Relaxed crystal structures

BaSr(O2)2 (P4/mmm), relaxed in r2SCAN:
{"group": "P4/mmm", "cell": {"a": 3.693, "c": 6.765}, "sites": [["Sr", "1a", 0, 0, 0], ["Ba", "1d", 0.5, 0.5, 0.5], ["O", "2g", 0, 0, 0.3901], ["O", "2h", 0.5, 0.5, 0.1096]]}

Ba3SrO4 (R-3m), relaxed in r2SCAN:
{"group": "R-3m", "cell": {"a": 3.846, "c": 37.871}, "sites": [["Sr", "3a", 0, 0, 0], ["Ba", "3b", 0, 0, 0.5], ["Ba", "6c", 0, 0, 0.2525], ["O", "6c", 0, 0, 0.1237], ["O", "6c", 0, 0, 0.3713]]}

Sr5Cu6O8 (Im-3m), relaxed in r2SCAN:
{"group": "Im-3m", "cell": {"a": 10.362}, "sites": [["Sr", "8c", 0.25, 0.25, 0.25], ["Sr", "12e", 0.2496, 0, 0], ["Cu", "24h", 0, 0.3674, 0.3674], ["O", "2a", 0, 0, 0], ["O", "6b", 0, 0.5, 0.5], ["O", "24h", 0, 0.2419, 0.2419]]}

Sr2NiO3 (P42/mmc), relaxed in r2SCAN:
{"group": "P4_2/mmc", "cell": {"a": 3.701, "c": 12.426}, "sites": [["Sr", "4i", 0, 0.5, 0.3546], ["Ni", "2c", 0, 0.5, 0], ["O", "4i", 0, 0.5, 0.1535], ["O", "2a", 0, 0, 0]]}

SrNiO2 (Cmcm), no spin, relaxed in r2SCAN:
{"group": "Cmcm", "cell": {"a": 5.508, "b": 8.589, "c": 4.677}, "sites": [["Sr", "4c", 0, 0.3469, 0.25], ["Ni", "4a", 0, 0, 0], ["O", "8g", 0.2282, 0.087, 0.25]]}

SrNiO2 (C2/c), relaxed in r2SCAN:
{"group": "C2/c", "cell": {"a": 5.728, "b": 8.368, "c": 5.013, "beta": 102.8}, "sites": [["Sr", "4e", 0, 0.3459, 0.25], ["Ni", "4a", 0, 0, 0], ["O", "8f", 0.2228, 0.0735, 0.3072]]}

SrNiO2 (P21/c), no spin, relaxed in r2SCAN:
{"group": "P2_1/n", "cell": {"a": 5.079, "b": 9.255, "c": 4.861, "beta": 95.11}, "sites": [["Sr", "4e", 0.4735, 0.1787, 0.3117], ["Ni", "2a", 0, 0, 0], ["Ni", "2d", 0, 0, 0.5], ["O", "4e", 0.9616, 0.1523, 0.2461], ["O", "4e", 0.2479, 0.9315, 0.2749]]}

SrNiO2 (P212121), relaxed in r2SCAN:
{"group": "P2_12_12_1", "cell": {"a": 4.965, "b": 5.001, "c": 9.232}, "sites": [["Sr", "4a", 0.237, 0.2261, 0.1724], ["Ni", "4a", 0.1087, 0.2513, 0.4996], ["O", "4a", 0.1387, 0.9904, 0.9229], ["O", "4a", 0.1407, 0.7188, 0.1491]]}

SrNiO2 (Pnma), no spin, relaxed in r2SCAN:
{"group": "Pnma", "cell": {"a": 5.021, "b": 5.647, "c": 8.32}, "sites": [["Sr", "4c", 0.3121, 0.25, 0.0963], ["Ni", "4c", 0.0736, 0.25, 0.7531], ["O", "8d", 0.1739, 0.5295, 0.3223]]}

SrNiO2 (R-3), relaxed in HSEsol:
{"group": "R-3", "cell": {"a": 14.767, "c": 5.826}, "sites": [["Sr", "18f", 0.2581, 0.0707, 0.4793], ["Ni", "18f", 0.1904, 0.0515, -0.0005], ["O", "18f", 0.2114, 0.1576, 0.2088], ["O", "18f", 0.2166, 0.1573, 0.7906]]}

SrNiO2 (Pnma), relaxed in r2SCAN:
{"group": "Pnma", "cell": {"a": 5.021, "b": 5.647, "c": 8.32}, "sites": [["Sr", "4c", 0.3121, 0.25, 0.0963], ["Ni", "4c", 0.0736, 0.25, 0.7531], ["O", "8d", 0.1739, 0.5295, 0.3223]]}
